Relaxed crystal structures

K3NaW2O8 (P-3m1), relaxed in r2SCAN:
{"group": "P-3m1", "cell": {"a": 6.01, "c": 7.635}, "sites": [["K", "1a", 0, 0, 0], ["K", "2d", "1/3", "2/3", 0.3486], ["Na", "1b", 0, 0, 0.5], ["W", "2d", "1/3", "2/3", 0.787], ["O", "2d", "1/3", "2/3", 0.0194], ["O", "6i", 0.1742, 0.8258, 0.7001]]}

K3CuW2O8 (P-1), relaxed in r2SCAN:
{"group": "P-1", "cell": {"a": 6.321, "b": 5.953, "c": 7.732, "alpha": 98.79, "beta": 86.95, "gamma": 122.84}, "sites": [["Cu", "1a", 0, 0, 0], ["K", "1b", 0, 0, 0.5], ["K", "2i", 0.6691, 0.3064, 0.1489], ["W", "2i", 0.3164, 0.6218, 0.2896], ["O", "2i", 0.1201, 0.2746, 0.1875], ["O", "2i", 0.6281, 0.7526, 0.2173], ["O", "2i", 0.2047, 0.8077, 0.212], ["O", "2i", 0.3069, 0.6395, 0.5203]]}

K3AgW2O8 (C2/c), relaxed in r2SCAN:
{"group": "C2/c", "cell": {"a": 10.227, "b": 6.153, "c": 15.286, "beta": 89.25}, "sites": [["Ag", "4a", 0, 0, 0], ["K", "4e", 0, -0.075, 0.25], ["K", "8f", 0.1741, 0.4651, 0.0832], ["W", "8f", 0.336, -0.0347, 0.1424], ["O", "8f", 0.3128, 0.0535, 0.2521], ["O", "8f", 0.1836, 0.9152, 0.0899], ["O", "8f", 0.4114, 0.183, 0.083], ["O", "8f", 0.4397, 0.7331, 0.1315]]}

K3CuW2O8 (C2/c), no spin, relaxed in r2SCAN:
{"group": "C2/c", "cell": {"a": 15.131, "b": 6.152, "c": 11.091, "beta": 73.15}, "sites": [["Cu", "4a", 0, 0, 0], ["K", "4e", 0, 0.7659, 0.25], ["K", "8f", 0.2132, 0.7734, 0.8488], ["W", "8f", 0.1248, 0.3, 0.0301], ["O", "8f", 0.0024, 0.2309, 0.1013], ["O", "8f", 0.1444, 0.2774, 0.8642], ["O", "8f", 0.1384, 0.5694, 0.0793], ["O", "8f", 0.1891, 0.1046, 0.0879]]}

K3CuMo2O8 (C2/c), relaxed in r2SCAN:
{"group": "C2/c", "cell": {"a": 10.695, "b": 5.814, "c": 15.127, "beta": 82.98}, "sites": [["Cu", "4a", 0, 0, 0], ["K", "4e", 0, 0.8958, 0.25], ["K", "8f", 0.179, 0.4404, 0.0751], ["Mo", "8f", 0.3509, 0.9184, 0.1402], ["O", "8f", 0.3398, 0.9485, 0.2564], ["O", "8f", 0.2012, 0.925, 0.1017], ["O", "8f", 0.4373, 0.1515, 0.0892], ["O", "8f", 0.4313, 0.6564, 0.1028]]}

K3CuMo2O8 (C2/c), relaxed in r2SCAN:
{"group": "C2/c", "cell": {"a": 9.696, "b": 6.368, "c": 15.333, "beta": 97.42}, "sites": [["K", "4e", 0, 0.0635, 0.25], ["K", "8f", 0.1671, 0.4783, 0.5855], ["Cu", "4a", 0, 0, 0], ["Mo", "8f", 0.1791, 0.4763, 0.8601], ["O", "8f", 0.0723, 0.2534, 0.8635], ["O", "8f", 0.1018, 0.3162, 0.4131], ["O", "8f", 0.1556, 0.0764, 0.0753], ["O", "8f", 0.1996, 0.4385, 0.2532]]}

K3CuMo2O8 (C2), relaxed in r2SCAN:
{"group": "C2", "cell": {"a": 10.105, "b": 6.179, "c": 7.703, "beta": 99.28}, "sites": [["Cu", "2a", 0, 0.92, 0], ["K", "2b", 0, 0.9035, 0.5], ["K", "4c", 0.1499, 0.4365, 0.1668], ["Mo", "4c", 0.3115, -0.0554, 0.2823], ["O", "4c", 0.332, 0.0262, 0.5038], ["O", "4c", 0.1358, -0.0597, 0.1909], ["O", "4c", 0.3896, 0.1389, 0.1627], ["O", "4c", 0.3833, 0.6912, 0.2507]]}

K3CuMo2O8 (P21/c), relaxed in r2SCAN:
{"group": "P2_1/c", "cell": {"a": 7.685, "b": 5.665, "c": 10.962, "beta": 81.45}, "sites": [["Cu", "2a", 0, 0, 0], ["K", "2b", 0.5, 0, 0], ["K", "4e", 0.1634, 0.4512, 0.1736], ["Mo", "4e", 0.2786, 0.9622, 0.3502], ["O", "4e", 0.1416, 0.7588, 0.4473], ["O", "4e", 0.2052, 0.9587, 0.2042], ["O", "4e", 0.242, 0.2453, 0.4165], ["O", "4e", 0.4998, 0.8763, 0.3423]]}
